Relaxed structures: P-3m1 La2O3(01-11) on P-3m1 Sm2O2S(0001)

2 cells of La2O3(01-11) on 4 of Sm2O2S(0001), with [2-1-10] along [11-20]; the film is strained by −0.8% and −3.2% in the plane and +2.8% along its normal. The learned potential PET-MAD placed the film on the substrate, for up to three pairs of terminations. DFT then relaxed up to 6 Å on each side of the interface, with the rest of the substrate held and the rest of the film rigid, and the same atoms of each slab alone.

The interface (28 La, 66 O, 12 S and 24 Sm atoms), relaxed in r2SCAN+rVV10:
130
Lattice="3.8919 0 0 0 13.482 0 0 0 53.76" pbc="T T F"
O 3.891 2.246 7.028
O 1.945 5.616 7.028
O 3.891 8.987 7.028
O 1.945 12.357 7.028
Sm 1.945 1.122 7.583
Sm 3.891 4.492 7.583
Sm 1.945 7.863 7.583
Sm 3.891 11.234 7.583
S 3.889 0.001 9.433
S 1.944 3.371 9.433
S 3.889 6.742 9.433
S 1.944 10.112 9.433
Sm 3.888 2.245 11.279
Sm 1.942 5.616 11.279
Sm 3.888 8.986 11.279
Sm 1.942 12.357 11.279
O 1.946 1.123 11.815
O 0 4.494 11.815
O 1.946 7.865 11.815
O 0 11.235 11.815
O 0 2.247 13.55
O 1.946 5.618 13.55
O 0 8.988 13.55
O 1.946 12.358 13.55
Sm 1.946 1.123 14.153
Sm 0 4.494 14.153
Sm 1.946 7.865 14.153
Sm 0 11.235 14.153
S 0 0 16.043
S 1.946 3.371 16.043
S 0 6.741 16.043
S 1.946 10.111 16.043
Sm 0 2.247 17.932
Sm 1.946 5.618 17.932
Sm 0 8.988 17.932
Sm 1.946 12.358 17.932
O 1.946 1.123 18.535
O 0 4.494 18.535
O 1.946 7.865 18.535
O 0 11.235 18.535
O 0 2.247 20.27
O 1.946 5.618 20.27
O 0 8.988 20.27
O 1.946 12.358 20.27
Sm 1.946 1.12 20.873
Sm 3.882 4.499 20.867
Sm 1.946 7.861 20.873
Sm 0.01 11.24 20.867
S 1.875 3.39 22.76
S 3.878 6.723 22.757
S 2.017 10.131 22.76
S 0.015 13.465 22.757
Sm 3.758 2.244 24.595
Sm 0.135 8.985 24.595
Sm 1.805 5.615 24.71
Sm 2.088 12.356 24.71
O 1.802 1.109 25.191
O 2.091 7.85 25.191
O 3.711 4.488 25.298
O 0.182 11.229 25.298
O 3.671 2.22 26.921
O 0.223 8.961 26.921
O 1.633 5.681 27.114
O 2.26 12.422 27.114
La 1.716 1.19 27.626
La 2.177 7.931 27.626
La 3.574 4.39 27.744
La 0.32 11.13 27.744
O 1.507 3.315 28.94
O 2.387 10.055 28.941
O 0.734 0.262 29.683
O 3.162 7.003 29.682
La 1.175 5.863 30.763
La 2.721 12.605 30.763
La 0.86 2.407 31.055
La 3.037 9.148 31.055
O 3.106 4.282 31.196
O 0.789 11.024 31.196
O 2.792 1.282 31.798
O 1.106 8.023 31.798
O 0.974 5.509 33.011
O 2.92 12.25 33.011
La 2.921 4.369 33.746
La 0.975 11.11 33.746
O 0.975 2.609 33.973
O 2.921 9.35 33.973
La 2.923 0.846 34.2
La 0.977 7.587 34.2
O 2.924 6.451 34.938
O 0.978 13.192 34.938
O 2.92 3.903 36.059
O 0.974 10.644 36.059
La 0.975 2.764 36.794
La 2.921 9.505 36.794
O 2.921 1.003 37.021
O 0.975 7.744 37.021
La 2.923 5.981 37.249
La 0.977 12.723 37.249
O 0.978 4.845 37.987
O 2.924 11.586 37.987
O 0.974 2.297 39.107
O 2.92 9.038 39.107
La 2.921 1.158 39.842
La 0.975 7.899 39.842
O 2.921 6.138 40.069
O 0.975 12.879 40.069
La 0.977 4.376 40.297
La 2.923 11.117 40.297
O 2.924 3.24 41.035
O 0.978 9.981 41.035
O 2.919 0.614 42.126
O 0.973 7.355 42.126
La 2.919 6.231 42.829
La 0.973 12.972 42.829
O 0.973 4.487 43.196
O 2.919 11.228 43.196
La 2.919 2.69 43.367
La 0.973 9.431 43.367
O 0.975 1.542 44.041
O 2.921 8.283 44.041
O 2.919 5.763 45.109
O 0.973 12.504 45.109
La 0.972 4.659 45.801
La 2.918 11.4 45.801
O 2.915 2.934 45.942
O 0.969 9.675 45.942
La 0.973 1.046 46.341
La 2.919 7.787 46.341
O 0.974 6.637 46.973
O 2.92 13.378 46.973

The strained slab of P-3m1 La2O3(01-11) alone (28 La and 42 O atoms), relaxed in r2SCAN+rVV10:
70
Lattice="3.8919 0 0 0 13.482 0 0 0 33.6" pbc="T T F"
O 2.927 2.191 6.81
O 0.986 8.932 6.81
La 0.981 1.057 7.457
La 2.931 7.798 7.457
O 0.984 5.907 7.844
O 2.929 12.647 7.844
La 2.927 4.182 7.987
La 0.985 10.922 7.987
O 0.982 3.079 8.682
O 2.931 9.82 8.682
O 0.983 0.535 9.757
O 2.93 7.276 9.757
La 0.984 6.139 10.444
La 2.929 12.88 10.444
O 2.929 4.34 10.607
O 0.985 11.081 10.607
La 0.983 2.589 10.972
La 2.93 9.33 10.972
O 2.929 1.478 11.7
O 0.984 8.219 11.7
O 0.983 5.567 12.791
O 2.929 12.308 12.791
La 2.93 4.427 13.526
La 0.984 11.168 13.526
O 0.983 2.667 13.753
O 2.929 9.408 13.753
La 2.932 0.904 13.98
La 0.986 7.645 13.98
O 2.932 6.509 14.719
O 0.986 13.25 14.719
O 2.929 3.961 15.839
O 0.983 10.702 15.839
La 0.984 2.822 16.574
La 2.93 9.563 16.574
O 2.929 1.061 16.801
O 0.983 7.802 16.801
La 2.932 6.04 17.029
La 0.986 12.781 17.029
O 0.986 4.903 17.767
O 2.932 11.644 17.767
O 0.983 2.355 18.887
O 2.929 9.096 18.887
La 2.93 1.216 19.622
La 0.984 7.957 19.622
O 2.929 6.196 19.849
O 0.983 12.937 19.849
La 0.986 4.434 20.077
La 2.932 11.175 20.077
O 2.932 3.298 20.815
O 0.986 10.039 20.815
O 2.928 0.672 21.906
O 0.982 7.413 21.906
La 2.928 6.289 22.609
La 0.982 13.03 22.609
O 0.982 4.545 22.976
O 2.928 11.286 22.976
La 2.928 2.748 23.148
La 0.982 9.489 23.148
O 0.984 1.6 23.821
O 2.93 8.341 23.821
O 2.927 5.821 24.889
O 0.981 12.562 24.889
La 0.98 4.717 25.581
La 2.926 11.458 25.581
O 2.924 2.992 25.722
O 0.978 9.733 25.722
La 0.982 1.104 26.121
La 2.928 7.845 26.121
O 0.983 6.695 26.753
O 2.929 13.436 26.753
